Relaxed structures from a DFT study of Hf on W's site in free-standing monolayer 2H-WSe2

They can include metastable forms and reference structures, such as a clean host or a free molecule. Learned potentials proposed many of the starting structures, and made any amorphous part.

A slab (HfSe72W35, charge +2, net moment 2 μB), relaxed in r2SCAN+rVV10:
108
Lattice="19.7951 0 0 -9.8975 17.143 0 0 0 19" pbc="T T F"
Se 3.299 1.904 7.85
Se 6.609 1.905 7.833
Se 9.897 1.904 7.826
Se 13.193 1.908 7.833
Se -0.001 2.014 7.823
Se -1.66 4.82 7.812
Se 1.667 4.814 7.817
Se 4.956 4.764 7.833
Se 8.252 4.763 7.833
Se 11.549 4.761 7.834
Se 14.841 4.763 7.833
Se -3.301 7.629 7.832
Se 0.001 7.634 7.835
Se 3.306 7.631 7.831
Se 6.604 7.615 7.828
Se 9.898 7.614 7.833
Se 13.196 7.619 7.826
Se -4.94 10.464 7.83
Se -1.643 10.479 7.826
Se 1.649 10.476 7.827
Se 4.941 10.463 7.831
Se 8.249 10.468 7.832
Se 11.552 10.466 7.833
Se -6.557 13.296 7.817
Se -3.281 13.323 7.834
Se 0 13.326 7.826
Se 3.286 13.324 7.835
Se 6.561 13.292 7.816
Se 9.898 13.333 7.849
Se -8.149 16.133 7.818
Se 8.152 16.136 7.823
Se -4.896 16.173 7.818
Se -1.635 16.188 7.83
Se 1.64 16.186 7.832
Se 4.893 16.17 7.812
Se 16.508 1.897 7.851
W 9.9 0.004 9.5
W 13.183 0 9.5
W 1.669 2.949 9.501
W 4.959 2.858 9.501
W 8.257 2.857 9.5
W 11.54 2.852 9.5
W 14.851 2.854 9.5
W -1.664 2.963 9.5
W -3.306 5.725 9.5
W 0.003 5.725 9.5
W 3.31 5.732 9.501
W 6.6 5.717 9.501
W 9.901 5.712 9.5
W 13.197 5.723 9.5
W -1.651 8.587 9.5
W 1.654 8.581 9.5
W 4.958 8.566 9.5
W 8.246 8.568 9.5
W 11.551 8.563 9.5
W 14.843 8.566 9.5
W -6.586 11.414 9.5
W -3.29 11.416 9.5
W 0.004 11.426 9.5
W 3.292 11.419 9.5
W 6.588 11.41 9.5
W 9.901 11.419 9.5
W -8.178 14.223 9.5
W 8.178 14.223 9.5
W -4.932 14.275 9.5
W -1.635 14.283 9.5
W 1.635 14.278 9.5
W 4.94 14.277 9.5
Hf -9.888 17.137 9.501
W -6.509 17.114 9.501
W -3.281 17.139 9.5
W 6.499 17.102 9.5
Se 16.508 1.897 11.149
Se 3.299 1.904 11.152
Se 6.609 1.905 11.168
Se 9.897 1.904 11.174
Se 13.193 1.908 11.166
Se -0.001 2.014 11.178
Se -1.66 4.82 11.188
Se 1.667 4.814 11.184
Se 4.956 4.764 11.169
Se 8.252 4.763 11.168
Se 11.549 4.76 11.166
Se 14.841 4.763 11.166
Se -3.301 7.629 11.168
Se 0.001 7.634 11.165
Se 3.306 7.632 11.17
Se 6.604 7.615 11.173
Se 9.898 7.615 11.167
Se 13.197 7.619 11.174
Se -4.94 10.464 11.17
Se -1.643 10.479 11.174
Se 1.649 10.476 11.173
Se 4.941 10.463 11.17
Se 8.249 10.468 11.168
Se 11.552 10.466 11.168
Se -6.557 13.295 11.183
Se -3.281 13.323 11.166
Se 0 13.326 11.174
Se 3.286 13.325 11.165
Se 6.561 13.292 11.184
Se 9.897 13.333 11.151
Se -8.149 16.133 11.183
Se 8.152 16.136 11.177
Se -4.895 16.173 11.183
Se -1.635 16.188 11.17
Se 1.64 16.186 11.168
Se 4.893 16.17 11.188

A slab (HfSe72W35, charge +2), relaxed in r2SCAN+rVV10:
108
Lattice="19.7951 0 0 -9.8975 17.143 0 0 0 19" pbc="T T F"
Se 3.317 1.916 7.827
Se 6.609 1.906 7.831
Se 9.894 1.907 7.827
Se 13.191 1.907 7.83
Se -0.013 2.016 7.807
Se -1.662 4.824 7.811
Se 1.665 4.79 7.84
Se 4.955 4.771 7.831
Se 8.251 4.764 7.824
Se 11.544 4.762 7.832
Se 14.837 4.764 7.832
Se -3.305 7.63 7.832
Se 0.001 7.635 7.829
Se 3.3 7.632 7.819
Se 6.598 7.615 7.827
Se 9.896 7.617 7.832
Se 13.194 7.618 7.82
Se -4.943 10.466 7.832
Se -1.647 10.478 7.821
Se 1.642 10.475 7.825
Se 4.937 10.463 7.83
Se 8.247 10.471 7.83
Se 11.544 10.468 7.832
Se -6.551 13.292 7.811
Se -3.285 13.327 7.829
Se -0.005 13.328 7.825
Se 3.28 13.323 7.832
Se 6.546 13.287 7.808
Se -8.159 16.124 7.808
Se -4.917 16.19 7.84
Se -1.638 16.186 7.819
Se 1.632 16.188 7.83
Se 4.882 16.169 7.808
Se 16.508 1.898 7.853
Se 9.897 13.349 7.854
Se 8.156 16.138 7.853
Hf 0.069 0.042 9.502
W 3.329 0.019 9.499
W 9.888 0.001 9.497
W 13.178 0 9.498
W 1.682 2.875 9.499
W 4.961 2.864 9.498
W 8.252 2.865 9.497
W 11.542 2.852 9.498
W 14.848 2.854 9.499
W -1.665 2.967 9.499
W -0.007 5.736 9.498
W 3.312 5.748 9.497
W 6.607 5.714 9.497
W 9.893 5.712 9.497
W 13.193 5.725 9.498
W 16.485 5.723 9.498
W -1.651 8.587 9.497
W 1.655 8.578 9.497
W 4.945 8.563 9.497
W 8.241 8.571 9.497
W 11.554 8.564 9.498
W 14.834 8.565 9.498
W -3.287 11.421 9.497
W -0.004 11.427 9.497
W 3.285 11.418 9.497
W 6.589 11.413 9.498
W 9.896 11.432 9.499
W 13.199 11.416 9.498
W -8.16 14.218 9.5
W 8.148 14.212 9.5
W -4.934 14.269 9.498
W -1.642 14.288 9.497
W 1.633 14.28 9.497
W 4.934 14.278 9.498
W -3.264 17.138 9.498
W 6.484 17.094 9.5
Se 16.507 1.898 11.146
Se 9.897 13.348 11.146
Se 8.154 16.137 11.148
Se 3.318 1.917 11.171
Se 6.61 1.906 11.164
Se 9.893 1.907 11.167
Se 13.19 1.907 11.166
Se -0.013 2.018 11.193
Se -1.662 4.826 11.186
Se 1.666 4.792 11.156
Se 4.955 4.772 11.164
Se 8.251 4.764 11.17
Se 11.544 4.762 11.162
Se 14.837 4.764 11.164
Se -3.305 7.631 11.163
Se 0.001 7.636 11.166
Se 3.3 7.632 11.175
Se 6.598 7.615 11.167
Se 9.895 7.617 11.162
Se 13.194 7.618 11.175
Se -4.942 10.466 11.163
Se -1.647 10.478 11.173
Se 1.642 10.475 11.169
Se 4.936 10.462 11.164
Se 8.246 10.47 11.166
Se 11.544 10.467 11.165
Se -6.549 13.291 11.187
Se -3.284 13.326 11.166
Se -0.005 13.328 11.169
Se 3.279 13.322 11.163
Se 6.545 13.286 11.19
Se -8.157 16.123 11.192
Se -4.915 16.19 11.157
Se -1.638 16.185 11.175
Se 1.631 16.187 11.165
Se 4.881 16.168 11.189

A slab (HfSe72W35, net moment 2 μB), relaxed in r2SCAN+rVV10:
108
Lattice="19.7951 0 0 -9.8975 17.143 0 0 0 19" pbc="T T F"
Se 6.604 1.905 7.833
Se 9.898 1.904 7.831
Se 13.192 1.905 7.834
Se 0 2.004 7.832
Se -1.661 4.815 7.817
Se 1.661 4.815 7.816
Se 4.953 4.763 7.834
Se 8.249 4.761 7.835
Se 11.547 4.761 7.836
Se 14.843 4.763 7.836
Se -3.304 7.631 7.833
Se 0 7.635 7.836
Se 3.304 7.631 7.833
Se 6.601 7.618 7.833
Se 9.898 7.615 7.832
Se 13.195 7.618 7.834
Se -4.941 10.468 7.829
Se -1.647 10.478 7.832
Se 1.648 10.478 7.832
Se 4.941 10.468 7.828
Se 8.246 10.468 7.836
Se 11.55 10.468 7.836
Se -6.581 13.307 7.838
Se -3.288 13.322 7.834
Se 0.001 13.328 7.83
Se 3.289 13.323 7.834
Se 6.582 13.307 7.839
Se 9.898 13.318 7.831
Se -8.155 16.143 7.806
Se 8.155 16.143 7.807
Se -4.897 16.171 7.818
Se -1.638 16.185 7.834
Se 1.639 16.185 7.835
Se 4.898 16.172 7.82
Se 3.293 1.898 7.855
Se 16.502 1.898 7.857
W 9.898 0.001 9.5
W 4.956 2.857 9.499
W 8.252 2.854 9.499
W 11.543 2.855 9.5
W 14.84 2.857 9.501
W -1.662 2.953 9.5
W 1.663 2.954 9.499
W -3.305 5.731 9.5
W 0.001 5.731 9.5
W 3.306 5.731 9.499
W 6.599 5.716 9.499
W 9.898 5.714 9.5
W 13.197 5.716 9.5
W -4.951 8.573 9.5
W -1.652 8.581 9.5
W 1.653 8.581 9.5
W 4.952 8.573 9.5
W 8.25 8.564 9.5
W 11.546 8.564 9.5
W -6.581 11.407 9.5
W -3.295 11.42 9.5
W 0 11.428 9.5
W 3.296 11.42 9.5
W 6.582 11.407 9.5
W 9.898 11.421 9.5
W 8.241 14.242 9.5
W 11.555 14.242 9.5
W -4.928 14.279 9.5
W -1.641 14.278 9.5
W 1.642 14.278 9.5
W 4.929 14.278 9.501
W -6.515 17.1 9.499
W -3.282 17.141 9.499
W 3.283 17.141 9.501
W 6.516 17.1 9.501
Hf 9.899 17.095 9.5
Se 3.293 1.898 11.143
Se 16.503 1.898 11.145
Se 6.604 1.905 11.165
Se 9.898 1.904 11.168
Se 13.191 1.905 11.167
Se 0.001 2.004 11.168
Se -1.66 4.815 11.183
Se 1.662 4.815 11.183
Se 4.953 4.763 11.164
Se 8.249 4.761 11.163
Se 11.546 4.761 11.164
Se 14.843 4.763 11.165
Se -3.303 7.631 11.167
Se 0.001 7.635 11.164
Se 3.304 7.631 11.167
Se 6.601 7.618 11.166
Se 9.898 7.615 11.167
Se 13.195 7.618 11.167
Se -4.941 10.468 11.172
Se -1.647 10.478 11.169
Se 1.648 10.478 11.169
Se 4.941 10.468 11.172
Se 8.246 10.467 11.164
Se 11.55 10.467 11.164
Se -6.581 13.307 11.162
Se -3.288 13.323 11.167
Se 0 13.328 11.17
Se 3.288 13.322 11.167
Se 6.582 13.307 11.162
Se 9.898 13.318 11.17
Se -8.154 16.143 11.193
Se 8.156 16.143 11.194
Se -4.897 16.172 11.181
Se -1.638 16.185 11.166
Se 1.639 16.185 11.166
Se 4.898 16.172 11.182

A slab (HfSe72W35), relaxed in r2SCAN+rVV10:
108
Lattice="19.7951 0 0 -9.8975 17.143 0 0 0 19" pbc="T T F"
Se 3.319 1.91 7.829
Se 6.611 1.905 7.833
Se 9.899 1.904 7.831
Se 13.2 1.904 7.833
Se -0.003 1.998 7.832
Se -1.656 4.827 7.805
Se 1.665 4.79 7.838
Se 4.955 4.767 7.835
Se 8.252 4.762 7.831
Se 11.55 4.759 7.837
Se 14.848 4.759 7.833
Se -3.302 7.631 7.837
Se 0.004 7.635 7.833
Se 3.303 7.631 7.825
Se 6.601 7.617 7.835
Se 9.899 7.614 7.831
Se 13.198 7.617 7.831
Se -4.942 10.472 7.828
Se -1.648 10.481 7.829
Se 1.647 10.477 7.832
Se 4.94 10.466 7.825
Se 8.246 10.468 7.835
Se 11.552 10.464 7.833
Se -6.587 13.314 7.84
Se -3.292 13.328 7.831
Se -0.004 13.329 7.829
Se 3.287 13.321 7.832
Se 6.581 13.305 7.838
Se 9.902 13.313 7.829
Se -8.165 16.142 7.764
Se 8.165 16.146 7.832
Se -4.927 16.19 7.84
Se -1.643 16.185 7.828
Se 1.637 16.186 7.836
Se 4.888 16.163 7.805
Se 16.526 1.887 7.871
W 3.328 0.02 9.499
W 9.892 0 9.498
W 11.548 2.849 9.498
W 1.69 2.884 9.499
W 4.96 2.858 9.499
W 8.256 2.861 9.498
W 14.85 2.854 9.499
W -1.632 2.983 9.5
W -3.301 5.722 9.499
W -0.008 5.734 9.499
W 3.311 5.743 9.499
W 6.605 5.713 9.498
W 9.899 5.713 9.498
W 13.203 5.716 9.499
W -4.953 8.575 9.499
W -1.646 8.585 9.499
W 1.656 8.577 9.499
W 4.946 8.573 9.498
W 8.252 8.565 9.498
W 11.547 8.561 9.498
W -6.585 11.408 9.499
W -3.295 11.425 9.499
W -0.002 11.429 9.499
W 3.297 11.419 9.498
W 6.579 11.403 9.498
W 9.902 11.417 9.499
W 8.244 14.237 9.499
W -4.933 14.276 9.499
W -1.645 14.283 9.499
W 1.639 14.275 9.499
W 4.926 14.282 9.499
W 11.543 14.25 9.499
Hf -9.806 17.09 9.501
W -3.276 17.141 9.499
W 3.291 17.14 9.499
W 6.497 17.063 9.499
Se 16.526 1.887 11.128
Se 3.319 1.91 11.17
Se 6.611 1.906 11.164
Se 9.899 1.904 11.166
Se 13.199 1.904 11.164
Se -0.003 2 11.168
Se -1.656 4.828 11.193
Se 1.665 4.791 11.16
Se 4.955 4.767 11.162
Se 8.252 4.763 11.166
Se 11.55 4.759 11.16
Se 14.847 4.759 11.165
Se -3.302 7.631 11.161
Se 0.005 7.635 11.165
Se 3.303 7.631 11.172
Se 6.601 7.617 11.162
Se 9.899 7.614 11.166
Se 13.197 7.617 11.166
Se -4.941 10.472 11.169
Se -1.648 10.481 11.168
Se 1.647 10.477 11.165
Se 4.94 10.466 11.172
Se 8.246 10.467 11.162
Se 11.552 10.464 11.164
Se -6.587 13.313 11.158
Se -3.292 13.328 11.167
Se -0.004 13.329 11.168
Se 3.287 13.32 11.165
Se 6.58 13.305 11.16
Se 9.902 13.312 11.17
Se -8.164 16.141 11.236
Se 8.164 16.145 11.168
Se -4.926 16.19 11.158
Se -1.643 16.185 11.169
Se 1.637 16.186 11.161
Se 4.888 16.162 11.193

A slab (HfSe72W35, charge +1, net moment 3 μB), relaxed in r2SCAN+rVV10:
108
Lattice="19.7951 0 0 -9.8975 17.143 0 0 0 19" pbc="T T F"
Se 3.298 1.902 7.849
Se 6.608 1.907 7.833
Se 9.9 1.906 7.829
Se 13.192 1.906 7.834
Se 0.002 2.013 7.82
Se -1.661 4.813 7.818
Se 1.664 4.814 7.817
Se 4.957 4.765 7.833
Se 8.252 4.762 7.833
Se 11.547 4.762 7.834
Se 14.842 4.765 7.834
Se -3.302 7.63 7.831
Se 0.002 7.634 7.835
Se 3.306 7.63 7.831
Se 6.602 7.617 7.828
Se 9.899 7.616 7.834
Se 13.196 7.617 7.829
Se -4.938 10.465 7.831
Se -1.643 10.477 7.828
Se 1.648 10.477 7.828
Se 4.943 10.465 7.832
Se 8.249 10.467 7.834
Se 11.55 10.468 7.834
Se -6.557 13.294 7.818
Se -3.282 13.324 7.835
Se 0.003 13.328 7.828
Se 3.287 13.324 7.836
Se 6.561 13.295 7.819
Se -8.151 16.134 7.821
Se 8.155 16.135 7.821
Se -4.893 16.174 7.817
Se -1.634 16.187 7.831
Se 1.639 16.188 7.832
Se 4.899 16.174 7.819
Se 16.501 1.902 7.851
Se 9.9 13.335 7.85
W 9.9 0.004 9.5
W -1.665 2.947 9.5
W 1.67 2.947 9.499
W 4.957 2.859 9.499
W 8.256 2.856 9.499
W 11.543 2.856 9.5
W 14.842 2.859 9.5
W -3.305 5.73 9.499
W 0.002 5.728 9.499
W 3.309 5.73 9.499
W 6.603 5.719 9.499
W 9.9 5.713 9.499
W 13.196 5.719 9.499
W -1.651 8.582 9.499
W 1.655 8.582 9.499
W 4.955 8.567 9.499
W 8.246 8.565 9.499
W 11.552 8.565 9.499
W 14.843 8.568 9.499
W -6.585 11.412 9.5
W -3.288 11.418 9.499
W 0.002 11.427 9.499
W 3.293 11.418 9.5
W 6.589 11.412 9.5
W 9.899 11.421 9.5
W -8.175 14.223 9.5
W 8.18 14.224 9.501
W -4.933 14.277 9.499
W -1.635 14.282 9.499
W 1.64 14.282 9.5
W 4.937 14.277 9.501
Hf -9.895 17.141 9.501
W -6.508 17.111 9.499
W -3.278 17.14 9.499
W 3.282 17.14 9.501
W 6.513 17.112 9.501
Se 3.299 1.902 11.149
Se 6.608 1.907 11.165
Se 9.899 1.906 11.17
Se 13.191 1.907 11.167
Se 16.501 1.903 11.15
Se 0.002 2.013 11.18
Se -1.661 4.814 11.181
Se 1.665 4.814 11.181
Se 4.957 4.765 11.165
Se 8.252 4.762 11.165
Se 11.547 4.762 11.165
Se 14.842 4.766 11.166
Se -3.302 7.63 11.167
Se 0.002 7.634 11.163
Se 3.306 7.63 11.167
Se 6.602 7.616 11.17
Se 9.9 7.615 11.165
Se 13.196 7.617 11.17
Se -4.938 10.465 11.168
Se -1.643 10.477 11.171
Se 1.648 10.477 11.171
Se 4.943 10.464 11.168
Se 8.249 10.467 11.166
Se 11.55 10.467 11.166
Se -6.556 13.294 11.182
Se -3.282 13.323 11.164
Se 0.002 13.328 11.171
Se 3.287 13.323 11.165
Se 6.561 13.294 11.182
Se 9.9 13.335 11.151
Se -8.15 16.134 11.18
Se 8.156 16.135 11.181
Se -4.893 16.174 11.182
Se -1.634 16.187 11.168
Se 1.638 16.188 11.169
Se 4.898 16.174 11.183

A slab (HfSe72W35, charge +1, net moment 1 μB), relaxed in r2SCAN+rVV10:
108
Lattice="19.7951 0 0 -9.8975 17.143 0 0 0 19" pbc="T T F"
Se 6.607 1.906 7.834
Se 9.899 1.906 7.829
Se 13.191 1.906 7.834
Se 0.001 2.012 7.82
Se -1.661 4.813 7.819
Se 1.664 4.813 7.819
Se 4.956 4.765 7.834
Se 8.251 4.762 7.834
Se 11.547 4.762 7.834
Se 14.842 4.765 7.834
Se -3.302 7.63 7.832
Se 0.002 7.634 7.835
Se 3.305 7.63 7.832
Se 6.602 7.616 7.829
Se 9.899 7.615 7.834
Se 13.196 7.616 7.829
Se -4.939 10.465 7.832
Se -1.644 10.477 7.829
Se 1.647 10.477 7.829
Se 4.942 10.465 7.832
Se 8.248 10.467 7.834
Se 11.55 10.467 7.834
Se -6.558 13.295 7.818
Se -3.283 13.324 7.836
Se 0.001 13.328 7.829
Se 3.286 13.324 7.835
Se 6.561 13.294 7.818
Se -8.151 16.135 7.82
Se 8.154 16.135 7.82
Se -4.895 16.174 7.818
Se -1.635 16.187 7.832
Se 1.638 16.187 7.832
Se 4.898 16.174 7.818
Se 3.298 1.902 7.85
Se 16.5 1.902 7.85
Se 9.899 13.334 7.85
W 9.899 0.004 9.5
W -1.665 2.946 9.5
W 1.668 2.946 9.5
W 4.956 2.859 9.5
W 8.255 2.855 9.5
W 11.543 2.855 9.5
W 14.842 2.859 9.5
W -3.306 5.73 9.5
W 0.002 5.729 9.5
W 3.309 5.73 9.5
W 6.602 5.718 9.5
W 9.899 5.713 9.5
W 13.196 5.718 9.5
W -1.651 8.582 9.5
W 1.654 8.582 9.5
W 4.955 8.567 9.5
W 8.246 8.565 9.5
W 11.552 8.565 9.5
W 14.843 8.567 9.5
W -6.586 11.412 9.5
W -3.289 11.418 9.5
W 0.002 11.427 9.5
W 3.292 11.418 9.5
W 6.589 11.412 9.5
W 9.899 11.421 9.5
W -8.176 14.221 9.5
W 8.179 14.221 9.5
W -4.934 14.277 9.5
W -1.636 14.282 9.5
W 1.639 14.282 9.5
W 4.937 14.277 9.5
Hf -9.896 17.139 9.5
W -6.507 17.112 9.5
W -3.279 17.14 9.5
W 3.282 17.14 9.5
W 6.51 17.112 9.5
Se 16.5 1.902 11.15
Se 9.899 13.334 11.15
Se 3.298 1.902 11.15
Se 6.607 1.906 11.166
Se 9.899 1.906 11.171
Se 13.191 1.906 11.166
Se 0.001 2.012 11.18
Se -1.661 4.813 11.181
Se 1.664 4.813 11.181
Se 4.957 4.765 11.166
Se 8.251 4.762 11.166
Se 11.547 4.762 11.166
Se 14.842 4.765 11.166
Se -3.302 7.63 11.168
Se 0.002 7.634 11.165
Se 3.305 7.63 11.168
Se 6.602 7.616 11.171
Se 9.899 7.615 11.166
Se 13.196 7.616 11.171
Se -4.939 10.465 11.168
Se -1.644 10.477 11.171
Se 1.647 10.477 11.171
Se 4.942 10.465 11.168
Se 8.248 10.467 11.166
Se 11.55 10.467 11.166
Se -6.558 13.294 11.182
Se -3.283 13.324 11.165
Se 0.002 13.328 11.171
Se 3.286 13.324 11.164
Se 6.561 13.294 11.182
Se -8.151 16.135 11.18
Se 8.154 16.135 11.18
Se -4.895 16.174 11.182
Se -1.635 16.187 11.168
Se 1.638 16.187 11.168
Se 4.898 16.174 11.182

A slab (HfSe72W35, charge +1, net moment 3 μB), relaxed in HSE06:
108
Lattice="19.7233 0 0 -9.8616 17.0809 0 0 0 19" pbc="T T F"
Se 6.583 1.9 7.837
Se 9.862 1.9 7.832
Se 13.141 1.901 7.837
Se 0 2.018 7.823
Se 8.221 4.746 7.838
Se 11.504 4.746 7.838
Se -1.656 4.803 7.817
Se 1.657 4.803 7.817
Se 4.938 4.75 7.837
Se 14.786 4.75 7.837
Se -3.292 7.604 7.835
Se 0.001 7.609 7.839
Se 3.293 7.604 7.835
Se 6.577 7.59 7.832
Se 9.862 7.589 7.838
Se 13.147 7.59 7.832
Se -4.922 10.427 7.835
Se -1.639 10.44 7.832
Se 1.641 10.44 7.832
Se 4.923 10.427 7.835
Se 8.217 10.429 7.837
Se 11.507 10.429 7.837
Se -6.53 13.244 7.817
Se 6.531 13.244 7.817
Se -3.271 13.276 7.839
Se 0.001 13.28 7.832
Se 3.273 13.276 7.839
Se -8.113 16.071 7.823
Se -4.873 16.114 7.817
Se -1.629 16.13 7.835
Se 1.63 16.13 7.835
Se 4.874 16.114 7.817
Se 8.114 16.071 7.822
Se 3.286 1.896 7.859
Se 16.438 1.897 7.858
Se 9.863 13.287 7.858
Hf 0.001 0 9.5
W 9.862 0.006 9.5
W 8.224 2.846 9.5
W 11.5 2.846 9.5
W 4.942 2.852 9.5
W 14.783 2.853 9.5
W -1.662 2.953 9.5
W 1.663 2.952 9.5
W -3.294 5.711 9.5
W 0 5.709 9.5
W 3.295 5.711 9.5
W 6.577 5.699 9.5
W 9.862 5.693 9.5
W 13.147 5.699 9.5
W 4.937 8.537 9.5
W 8.215 8.535 9.5
W 11.509 8.535 9.5
W 14.787 8.537 9.5
W -1.647 8.552 9.5
W 1.648 8.552 9.5
W -6.562 11.372 9.5
W -3.278 11.377 9.5
W 0.001 11.387 9.5
W 3.279 11.377 9.5
W 6.564 11.372 9.5
W 9.862 11.375 9.5
W -8.135 14.164 9.5
W -4.916 14.226 9.5
W -1.63 14.231 9.5
W 1.632 14.231 9.5
W 4.918 14.226 9.5
W 8.137 14.164 9.5
W -6.472 17.044 9.5
W 6.474 17.044 9.5
W -3.268 17.078 9.5
W 3.269 17.078 9.5
Se 3.286 1.896 11.142
Se 16.438 1.897 11.141
Se 9.862 13.287 11.142
Se 6.583 1.901 11.163
Se 9.862 1.9 11.167
Se 13.141 1.901 11.163
Se 0.001 2.018 11.178
Se 8.221 4.746 11.162
Se 11.503 4.746 11.162
Se -1.656 4.803 11.183
Se 1.657 4.803 11.183
Se 4.938 4.75 11.163
Se 14.786 4.75 11.163
Se -3.292 7.604 11.164
Se 0.001 7.609 11.16
Se 3.293 7.604 11.164
Se 6.577 7.59 11.167
Se 9.862 7.589 11.162
Se 13.147 7.59 11.167
Se -4.922 10.427 11.164
Se -1.639 10.44 11.168
Se 1.641 10.44 11.168
Se 4.923 10.427 11.164
Se 8.217 10.429 11.163
Se 11.507 10.429 11.163
Se -6.529 13.244 11.183
Se 6.531 13.244 11.183
Se -3.271 13.276 11.16
Se 0.001 13.28 11.168
Se 3.272 13.276 11.161
Se -8.113 16.071 11.178
Se -4.872 16.114 11.183
Se -1.629 16.13 11.164
Se 1.63 16.13 11.164
Se 4.874 16.114 11.182
Se 8.114 16.071 11.177

A slab (HfSe72W35, charge +1, net moment 1 μB), relaxed in HSE06:
108
Lattice="19.7233 0 0 -9.8616 17.0809 0 0 0 19" pbc="T T F"
Se 6.583 1.9 7.837
Se 9.862 1.9 7.833
Se 13.141 1.9 7.838
Se 0.001 2.017 7.823
Se 8.221 4.745 7.838
Se 11.504 4.745 7.838
Se -1.656 4.803 7.818
Se 1.657 4.803 7.817
Se 4.938 4.75 7.837
Se 14.787 4.75 7.837
Se -3.292 7.604 7.836
Se 0.001 7.609 7.839
Se 3.293 7.604 7.835
Se 6.577 7.59 7.833
Se 9.862 7.589 7.838
Se 13.147 7.59 7.833
Se -4.921 10.427 7.835
Se -1.639 10.44 7.832
Se 1.641 10.44 7.832
Se 4.923 10.427 7.835
Se 8.217 10.429 7.837
Se 11.508 10.429 7.837
Se -6.529 13.244 7.817
Se 6.53 13.244 7.817
Se -3.271 13.275 7.839
Se 0.001 13.28 7.832
Se 3.272 13.276 7.839
Se -8.114 16.072 7.823
Se -4.872 16.113 7.817
Se -1.629 16.129 7.835
Se 1.63 16.129 7.836
Se 4.874 16.114 7.818
Se 8.113 16.071 7.823
Se 3.286 1.896 7.858
Se 16.438 1.896 7.859
Se 9.862 13.287 7.858
Hf 0.001 -0.001 9.5
W 9.862 0.006 9.5
W 8.224 2.846 9.5
W 11.5 2.846 9.5
W 4.941 2.852 9.5
W 14.784 2.852 9.5
W -1.663 2.953 9.5
W 1.665 2.953 9.5
W -3.294 5.711 9.5
W 0.001 5.71 9.5
W 3.295 5.711 9.5
W 6.577 5.698 9.5
W 9.862 5.693 9.5
W 13.147 5.699 9.5
W 4.937 8.537 9.5
W 8.215 8.535 9.5
W 11.509 8.535 9.5
W 14.788 8.537 9.5
W -1.647 8.552 9.5
W 1.648 8.552 9.5
W -6.562 11.372 9.5
W -3.278 11.377 9.5
W 0.001 11.387 9.5
W 3.279 11.377 9.5
W 6.563 11.372 9.5
W 9.862 11.375 9.5
W -8.135 14.163 9.5
W -4.916 14.225 9.5
W -1.631 14.231 9.5
W 1.632 14.231 9.5
W 4.917 14.225 9.5
W 8.136 14.164 9.5
W -6.471 17.045 9.5
W 6.473 17.044 9.5
W -3.268 17.078 9.5
W 3.269 17.078 9.5
Se 3.286 1.896 11.142
Se 16.438 1.896 11.142
Se 9.862 13.287 11.142
Se 6.583 1.9 11.163
Se 9.862 1.9 11.167
Se 13.141 1.9 11.163
Se 0.001 2.017 11.177
Se 8.221 4.746 11.162
Se 11.504 4.745 11.162
Se -1.656 4.803 11.183
Se 1.658 4.803 11.182
Se 4.938 4.75 11.163
Se 14.787 4.75 11.164
Se -3.292 7.604 11.165
Se 0.001 7.609 11.161
Se 3.293 7.604 11.165
Se 6.577 7.589 11.167
Se 9.862 7.589 11.162
Se 13.147 7.59 11.167
Se -4.921 10.427 11.165
Se -1.639 10.44 11.168
Se 1.641 10.44 11.168
Se 4.923 10.427 11.165
Se 8.217 10.429 11.163
Se 11.508 10.429 11.163
Se -6.529 13.244 11.183
Se 6.531 13.243 11.182
Se -3.271 13.275 11.161
Se 0.001 13.28 11.168
Se 3.272 13.276 11.161
Se -8.114 16.072 11.177
Se -4.873 16.114 11.182
Se -1.629 16.129 11.165
Se 1.63 16.129 11.165
Se 4.874 16.113 11.183
Se 8.114 16.07 11.177
